Relaxed structures from a DFT study of Pt on Si's site at the 30° Shockley partial in Si (Fd-3m)

They can include metastable forms and reference structures, such as a clean host or a free molecule. Learned potentials proposed many of the starting structures, and made any amorphous part.

The defect in the dipole's cell (PtSi575), relaxed in r2SCAN:
576
Lattice="20.5541 -18.8822 0.9265 19.5229 18.8822 -0.7957 0 0 15.3992" pbc="T T T"
Si 11.983 6.652 -0.264
Si 11.99 9.033 -0.308
Si 27.568 9.822 -0.276
Si 25.391 6.657 -0.19
Si 25.367 9.01 -0.193
Si 14.231 9.811 -0.197
Si 14.254 12.179 -0.175
Si 16.554 3.532 -0.081
Si 23.236 3.522 -0.076
Si 16.501 5.888 -0.147
Si 23.179 5.876 -0.129
Si 18.727 6.666 -0.122
Si 18.707 9.023 -0.137
Si 20.931 9.804 -0.137
Si 20.938 12.161 -0.107
Si 23.158 12.946 -0.136
Si 16.497 12.954 -0.114
Si 23.192 15.303 -0.069
Si 21.026 2.737 -0.045
Si 16.553 15.313 -0.043
Si 18.795 16.105 -0.019
Si 12.381 -0.41 0.143
Si 18.926 -0.399 0.086
Si 14.554 0.39 0.072
Si 21.135 0.383 0.065
Si 19.051 -2.752 0.187
Si 12.423 -2.778 0.267
Si 25.733 -2.777 0.291
Si 28.084 -6.671 0.428
Si 10.288 -6.035 0.431
Si 10.284 -3.726 0.435
Si 8.048 -6.728 0.549
Si 30.318 -5.857 0.541
Si 30.32 -3.471 0.51
Si 5.875 -2.773 0.667
Si 32.589 -2.725 0.843
Si 5.95 -0.392 0.846
Si 3.785 0.408 0.936
Si 39.532 -0.407 1.056
Si 37.336 0.396 1.101
Si 4.061 2.763 1.161
Si 6.331 3.528 1.245
Si 32.801 -0.38 1.266
Si 6.375 5.892 1.324
Si 33.106 3.604 1.416
Si 33.129 5.942 1.466
Si 8.625 6.644 1.527
Si 30.9 2.855 1.62
Si 28.703 6.701 1.582
Si 28.688 9.043 1.615
Si 10.876 9.832 1.596
Si 9.186 -0.623 1.718
Si 10.951 2.695 1.685
Si 26.571 3.484 1.738
Si 13.136 5.881 1.688
Si 26.518 5.854 1.707
Si 15.357 9.03 1.742
Si 24.255 9.795 1.74
Si 24.358 2.729 1.846
Si 13.175 3.518 1.767
Si 19.845 5.879 1.811
Si 15.368 6.668 1.763
Si 22.063 6.66 1.795
Si 22.039 9.014 1.784
Si 17.589 9.808 1.785
Si 24.254 12.145 1.769
Si 17.605 12.168 1.813
Si 19.835 12.952 1.827
Si 17.683 2.743 1.866
Si 19.901 3.524 1.868
Si 19.884 15.309 1.898
Si 22.11 16.105 1.88
Si 15.601 -0.399 2.045
Si 22.261 -0.41 1.995
Si 28.813 -0.418 1.985
Si 11.247 0.368 2.04
Si 17.808 0.391 2.007
Si 24.461 0.377 1.974
Si 17.955 -16.118 2.083
Si 20.183 -15.323 2.071
Si 20.235 -12.965 2.147
Si 20.172 -3.54 2.124
Si 15.726 -2.753 2.132
Si 22.387 -2.761 2.137
Si 15.817 -12.16 2.195
Si 22.465 -12.183 2.168
Si 15.818 -9.811 2.224
Si 22.482 -9.824 2.201
Si 18.034 -9.029 2.192
Si 18.012 -6.676 2.183
Si 24.703 -6.687 2.237
Si 13.569 -5.907 2.24
Si 20.228 -5.895 2.177
Si 13.527 -3.553 2.193
Si 11.386 -9.069 2.337
Si 24.715 -9.047 2.254
Si 26.934 -5.903 2.324
Si 26.896 -3.543 2.252
Si 9.169 -2.883 2.326
Si 30.871 0.6 2.256
Si 29.2 -9.856 2.416
Si 11.374 -6.73 2.365
Si 29.124 -2.732 2.365
Si 31.452 -6.671 2.491
Si 6.941 -5.955 2.492
Si 6.959 -3.616 2.542
Si 33.699 -5.908 2.671
Si 33.744 -3.543 2.744
Si 7.253 0.365 2.697
Si 36.011 -2.775 2.819
Si 2.711 -0.407 2.852
Si 0.52 0.398 2.899
Si 36.281 -0.419 3.027
Si 34.115 0.382 3.109
Si 7.476 2.705 3.153
Si 34.196 2.763 3.289
Si 32.026 6.717 3.409
Si 9.748 3.432 3.542
Si 29.79 3.712 3.508
Si 9.753 5.823 3.486
Si 29.787 6.022 3.522
Si 11.994 9.026 3.549
Si 11.989 6.647 3.589
Si 25.401 6.655 3.643
Si 25.373 9.01 3.646
Si 27.581 9.81 3.565
Si 14.32 2.739 3.735
Si 27.655 2.757 3.693
Si 16.496 5.884 3.705
Si 23.186 5.877 3.716
Si 18.723 6.664 3.729
Si 18.706 9.022 3.713
Si 14.232 9.812 3.657
Si 20.931 9.805 3.713
Si 14.253 12.18 3.682
Si 20.943 12.163 3.741
Si 23.165 12.949 3.71
Si 16.495 12.952 3.743
Si 21.031 2.739 3.801
Si 16.548 3.526 3.772
Si 23.241 3.523 3.769
Si 16.548 15.312 3.818
Si 23.212 15.308 3.776
Si 18.787 16.105 3.838
Si 18.952 -0.397 3.93
Si 25.521 -0.408 3.938
Si 21.153 0.386 3.913
Si 27.69 0.393 3.859
Si 21.272 -16.117 3.989
Si 16.88 -15.315 4.033
Si 23.515 -15.324 4.019
Si 19.054 -2.751 4.038
Si 14.446 0.389 3.956
Si 16.915 -12.959 4.102
Si 23.573 -12.965 4.096
Si 19.134 -12.173 4.081
Si 19.143 -9.817 4.114
Si 21.366 -9.036 4.122
Si 21.347 -6.68 4.112
Si 16.901 -5.892 4.108
Si 23.572 -5.902 4.145
Si 16.847 -3.539 4.058
Si 23.52 -3.547 4.083
Si 12.417 -2.773 4.124
Si 25.74 -2.755 4.133
Si 12.231 -0.427 4.05
Si 25.816 -12.191 4.166
Si 12.507 -9.834 4.234
Si 25.841 -9.824 4.192
Si 14.712 -9.028 4.159
Si 14.692 -6.679 4.154
Si 28.082 -9.046 4.314
Si 28.091 -6.667 4.273
Si 10.244 -5.915 4.286
Si 10.225 -3.553 4.297
Si 30.347 -3.469 4.332
Si 8.045 -6.726 4.396
Si 30.331 -5.853 4.377
Si 5.915 -2.792 4.51
Si 6.126 -0.429 4.635
Si 32.631 -2.737 4.666
Si 3.915 0.39 4.742
Si 30.935 0.613 4.71
Si 39.496 -0.409 4.946
Si 32.986 -0.403 5.009
Si 37.307 0.397 5.004
Si 4.08 2.754 5.001
Si 6.344 3.518 5.079
Si 33.135 3.618 5.232
Si 6.384 5.886 5.166
Si 30.935 2.872 5.339
Si 33.141 5.955 5.309
Si 8.63 6.645 5.372
Si 10.874 9.841 5.446
Si 13.126 5.873 5.546
Si 28.693 6.736 5.477
Si 28.686 9.069 5.487
Si 10.923 2.682 5.551
Si 13.16 3.504 5.625
Si 26.539 3.553 5.609
Si 26.5 5.903 5.575
Si 15.362 6.661 5.615
Si 22.067 6.659 5.642
Si 15.355 9.025 5.593
Si 22.039 9.013 5.632
Si 17.589 9.804 5.636
Si 24.255 9.791 5.584
Si 24.25 12.141 5.62
Si 28.994 -0.362 5.688
Si 17.69 2.745 5.715
Si 24.346 2.744 5.706
Si 19.908 3.525 5.718
Si 19.849 5.88 5.659
Si 17.608 12.164 5.664
Si 19.839 12.95 5.676
Si 19.891 15.308 5.744
Si 22.12 16.105 5.723
Si 17.838 0.394 5.841
Si 24.436 0.391 5.85
Si 17.955 -16.115 5.942
Si 20.182 -15.318 5.929
Si 15.639 -0.397 5.857
Si 22.245 -0.403 5.868
Si 20.235 -12.96 5.999
Si 15.827 -12.151 6.04
Si 22.465 -12.174 6.021
Si 18.039 -9.023 6.043
Si 18.014 -6.671 6.036
Si 20.231 -5.891 6.03
Si 13.535 -3.553 6.043
Si 20.176 -3.536 5.976
Si 15.733 -2.751 5.976
Si 22.392 -2.755 5.988
Si 11.092 0.349 5.991
Si 15.823 -9.803 6.074
Si 22.486 -9.814 6.051
Si 24.72 -9.034 6.104
Si 24.715 -6.671 6.084
Si 13.577 -5.905 6.083
Si 26.92 -3.512 6.088
Si 11.388 -9.063 6.163
Si 11.379 -6.727 6.166
Si 26.95 -5.88 6.166
Si 29.155 -2.689 6.166
Si 29.201 -9.855 6.265
Si 31.446 -6.66 6.342
Si 6.936 -5.96 6.346
Si 9.142 -2.873 6.303
Si 6.942 -3.622 6.42
Si 33.692 -5.9 6.527
Si 33.733 -3.532 6.608
Si 35.995 -2.767 6.677
Si 2.77 -0.407 6.656
Si 0.576 0.397 6.72
Si 7.089 0.394 6.65
Si 36.172 -0.402 6.914
Si 9.14 -0.62 6.96
Si 33.977 0.426 7
Si 7.447 2.724 7.024
Si 34.166 2.789 7.141
Si 29.844 3.585 7.321
Si 9.745 5.832 7.34
Si 32.032 6.728 7.254
Si 9.732 3.443 7.398
Si 29.827 5.935 7.355
Si 11.982 6.657 7.443
Si 11.987 9.042 7.403
Si 27.567 9.83 7.421
Si 27.665 2.779 7.52
Si 25.383 6.679 7.505
Si 25.362 9.025 7.503
Si 14.231 9.813 7.507
Si 14.252 12.181 7.53
Si 27.841 0.434 7.59
Si 14.334 2.738 7.581
Si 16.555 3.533 7.621
Si 23.235 3.527 7.628
Si 16.503 5.889 7.554
Si 23.178 5.881 7.572
Si 18.729 6.666 7.579
Si 18.708 9.023 7.564
Si 20.933 9.804 7.564
Si 20.939 12.161 7.594
Si 23.16 12.943 7.563
Si 16.496 12.954 7.59
Si 23.192 15.301 7.632
Si 25.641 -0.39 7.74
Si 21.028 2.74 7.658
Si 16.552 15.314 7.663
Si 18.796 16.105 7.685
Si 21.287 -16.116 7.834
Si 12.381 -0.409 7.844
Si 18.936 -0.395 7.799
Si 14.554 0.391 7.775
Si 21.148 0.388 7.788
Si 16.866 -15.313 7.885
Si 23.527 -15.324 7.861
Si 23.58 -12.964 7.941
Si 19.134 -12.171 7.932
Si 16.846 -3.532 7.911
Si 23.539 -3.532 7.929
Si 19.056 -2.748 7.891
Si 16.912 -12.955 7.953
Si 25.823 -12.193 8.011
Si 19.148 -9.813 7.964
Si 25.845 -9.823 8.039
Si 14.71 -9.026 8.009
Si 21.372 -9.029 7.973
Si 14.685 -6.677 8.007
Si 21.358 -6.672 7.96
Si 16.897 -5.886 7.96
Si 23.585 -5.89 7.993
Si 12.423 -2.776 7.967
Si 25.765 -2.74 7.974
Si 12.496 -9.81 8.084
Si 28.089 -6.656 8.121
Si 10.288 -6.032 8.13
Si 10.284 -3.724 8.134
Si 28.083 -9.038 8.161
Si 8.048 -6.722 8.247
Si 30.322 -5.826 8.225
Si 30.327 -3.435 8.175
Si 5.876 -2.775 8.368
Si 32.601 -2.712 8.526
Si 5.949 -0.393 8.547
Si 3.784 0.408 8.639
Si 39.539 -0.408 8.769
Si 37.345 0.397 8.82
Si 32.855 -0.366 8.919
Si 4.062 2.763 8.862
Si 6.331 3.531 8.945
Si 6.376 5.896 9.024
Si 33.125 3.628 9.101
Si 33.142 5.963 9.159
Si 8.625 6.651 9.226
Si 30.908 2.93 9.275
Si 28.703 6.733 9.286
Si 28.689 9.067 9.317
Si 10.866 9.865 9.302
Si 9.184 -0.623 9.416
Si 10.951 2.695 9.385
Si 26.552 3.567 9.444
Si 13.136 5.883 9.389
Si 26.508 5.914 9.416
Si 15.356 9.032 9.443
Si 24.257 9.795 9.445
Si 13.175 3.518 9.468
Si 19.847 5.88 9.513
Si 15.368 6.67 9.464
Si 22.065 6.661 9.499
Si 22.04 9.014 9.485
Si 17.59 9.809 9.486
Si 24.255 12.145 9.472
Si 17.604 12.169 9.516
Si 19.835 12.951 9.529
Si 28.861 -0.343 9.559
Si 17.686 2.744 9.568
Si 24.367 2.745 9.553
Si 19.904 3.525 9.572
Si 19.883 15.309 9.601
Si 22.11 16.104 9.581
Si 15.603 -0.397 9.748
Si 22.326 -0.394 9.709
Si 11.245 0.368 9.74
Si 17.81 0.392 9.713
Si 24.553 0.396 9.687
Si 17.962 -16.115 9.784
Si 20.188 -15.319 9.772
Si 20.239 -12.961 9.847
Si 20.191 -3.528 9.824
Si 15.728 -2.751 9.833
Si 22.413 -2.747 9.838
Si 30.923 0.665 9.784
Si 22.469 -12.176 9.868
Si 15.829 -12.147 9.893
Si 15.827 -9.799 9.923
Si 22.488 -9.815 9.901
Si 18.043 -9.019 9.891
Si 18.022 -6.666 9.882
Si 24.715 -6.67 9.934
Si 13.572 -5.901 9.941
Si 20.24 -5.883 9.877
Si 13.529 -3.549 9.893
Si 26.918 -3.51 9.942
Si 11.39 -9.058 10.038
Si 24.721 -9.034 9.952
Si 26.946 -5.877 10.018
Si 9.169 -2.884 10.026
Si 29.134 -2.661 10.026
Si 29.199 -9.846 10.116
Si 11.377 -6.721 10.065
Si 31.432 -6.622 10.2
Si 6.942 -5.957 10.194
Si 6.96 -3.618 10.243
Si 33.69 -5.894 10.372
Si 33.728 -3.53 10.447
Si 7.253 0.365 10.396
Si 36 -2.772 10.522
Si 2.712 -0.408 10.557
Si 0.52 0.398 10.609
Si 36.26 -0.417 10.741
Si 34.085 0.388 10.815
Si 7.476 2.706 10.853
Si 34.191 2.767 10.98
Si 32.038 6.731 11.106
Si 9.747 3.434 11.24
Si 29.81 3.751 11.191
Si 9.752 5.826 11.184
Si 29.799 6.052 11.22
Si 11.988 9.038 11.244
Si 11.986 6.654 11.286
Si 27.584 9.81 11.276
Si 14.32 2.738 11.434
Si 27.672 2.819 11.359
Si 16.496 5.884 11.404
Si 23.189 5.878 11.42
Si 18.724 6.664 11.429
Si 25.402 6.663 11.364
Si 18.707 9.022 11.412
Si 25.373 9.016 11.359
Si 14.228 9.818 11.356
Si 20.932 9.805 11.414
Si 14.246 12.188 11.382
Si 20.944 12.163 11.441
Si 23.167 12.948 11.413
Si 16.49 12.956 11.443
Si 27.871 0.477 11.507
Si 21.038 2.74 11.504
Si 16.547 3.526 11.472
Si 23.247 3.524 11.476
Si 16.538 15.316 11.52
Si 23.213 15.307 11.477
Si 18.78 16.105 11.539
Si 18.969 -0.394 11.627
Si 21.178 0.388 11.611
Si 21.272 -16.116 11.692
Si 16.878 -15.314 11.729
Si 23.515 -15.322 11.72
Si 19.062 -2.748 11.735
Si 12.228 -0.427 11.749
Si 25.67 -0.379 11.672
Si 14.442 0.388 11.654
Si 16.915 -12.956 11.801
Si 23.574 -12.962 11.796
Si 19.136 -12.17 11.78
Si 19.147 -9.812 11.813
Si 21.372 -9.028 11.822
Si 21.359 -6.669 11.811
Si 16.906 -5.887 11.807
Si 23.587 -5.887 11.845
Si 16.853 -3.535 11.757
Si 23.551 -3.527 11.784
Si 12.416 -2.773 11.824
Si 25.781 -2.734 11.842
Si 25.817 -12.185 11.866
Si 12.514 -9.823 11.934
Si 25.843 -9.817 11.891
Si 14.718 -9.021 11.858
Si 14.696 -6.673 11.854
Si 28.083 -9.033 12.013
Si 28.088 -6.65 11.973
Si 10.245 -5.914 11.988
Si 10.225 -3.553 11.998
Si 8.046 -6.726 12.102
Si 30.303 -5.782 12.094
Si 30.3 -3.349 12.068
Si 5.916 -2.793 12.21
Si 30.84 0.632 12.192
Si 6.129 -0.43 12.335
Si 32.609 -2.724 12.373
Si 3.92 0.39 12.442
Si 32.889 -0.388 12.7
Si 39.48 -0.408 12.652
Si 37.284 0.397 12.715
Si 4.081 2.755 12.701
Si 6.345 3.519 12.778
Si 33.126 3.606 12.925
Si 6.384 5.888 12.864
Si 30.926 2.843 13.011
Si 33.135 5.945 13.008
Si 8.63 6.647 13.07
Si 10.869 9.852 13.141
Si 10.923 2.682 13.249
Si 13.126 5.872 13.24
Si 28.702 6.716 13.19
Si 28.69 9.054 13.195
Si 13.159 3.503 13.321
Si 26.566 3.515 13.322
Si 26.512 5.876 13.285
Si 15.361 6.662 13.313
Si 22.067 6.659 13.344
Si 15.354 9.026 13.289
Si 22.039 9.013 13.333
Si 17.588 9.805 13.334
Si 24.256 9.792 13.293
Si 24.25 12.141 13.325
Pt 29.037 -0.335 13.392
Si 17.69 2.745 13.413
Si 24.361 2.736 13.408
Si 19.907 3.525 13.416
Si 19.849 5.88 13.359
Si 17.608 12.165 13.36
Si 19.838 12.951 13.374
Si 19.89 15.309 13.441
Si 22.119 16.106 13.421
Si 17.835 0.393 13.53
Si 24.486 0.383 13.549
Si 17.945 -16.116 13.643
Si 20.175 -15.319 13.629
Si 15.637 -0.399 13.551
Si 22.278 -0.404 13.56
Si 20.232 -12.962 13.699
Si 15.822 -12.157 13.74
Si 22.463 -12.175 13.72
Si 18.037 -9.026 13.743
Si 18.014 -6.672 13.735
Si 20.232 -5.891 13.728
Si 13.535 -3.555 13.742
Si 20.18 -3.536 13.673
Si 15.732 -2.753 13.673
Si 22.398 -2.757 13.684
Si 11.091 0.349 13.69
Si 15.821 -9.807 13.774
Si 22.485 -9.815 13.751
Si 24.719 -9.035 13.804
Si 24.713 -6.672 13.787
Si 13.576 -5.907 13.783
Si 26.919 -3.516 13.811
Si 11.389 -9.068 13.865
Si 11.379 -6.731 13.868
Si 26.948 -5.886 13.874
Si 29.199 -9.851 13.962
Si 31.434 -6.642 14.036
Si 6.936 -5.96 14.049
Si 9.143 -2.873 14.004
Si 29.118 -2.616 13.991
Si 6.942 -3.622 14.121
Si 33.683 -5.893 14.228
Si 33.718 -3.526 14.31
Si 7.091 0.394 14.349
Si 35.98 -2.764 14.379
Si 2.771 -0.406 14.353
Si 0.576 0.397 14.415
Si 36.111 -0.396 14.613
Si 9.142 -0.62 14.661
Si 33.888 0.426 14.71
Si 7.447 2.724 14.723
Si 34.143 2.782 14.846
Si 29.85 3.497 15.033
Si 9.745 5.831 15.038
Si 32.023 6.703 14.956
Si 9.732 3.442 15.096
Si 29.829 5.871 15.061
Si 27.69 2.635 15.202
Si 27.849 0.231 15.344
Si 14.333 2.738 15.279
Si 21.284 -16.117 15.533
Si 25.606 -0.433 15.48
Si 16.85 -15.321 15.586
Si 23.525 -15.326 15.559
Si 23.578 -12.967 15.639
Si 19.126 -12.178 15.632
Si 23.513 -3.556 15.633
Si 16.841 -3.537 15.608
Si 16.903 -12.963 15.654
Si 25.821 -12.197 15.71
Si 19.14 -9.821 15.663
Si 25.841 -9.829 15.739
Si 14.704 -9.038 15.709
Si 21.364 -9.04 15.673
Si 14.681 -6.686 15.706
Si 21.346 -6.684 15.66
Si 16.892 -5.893 15.658
Si 23.571 -5.909 15.695
Si 12.49 -9.829 15.784
Si 28.08 -9.049 15.863
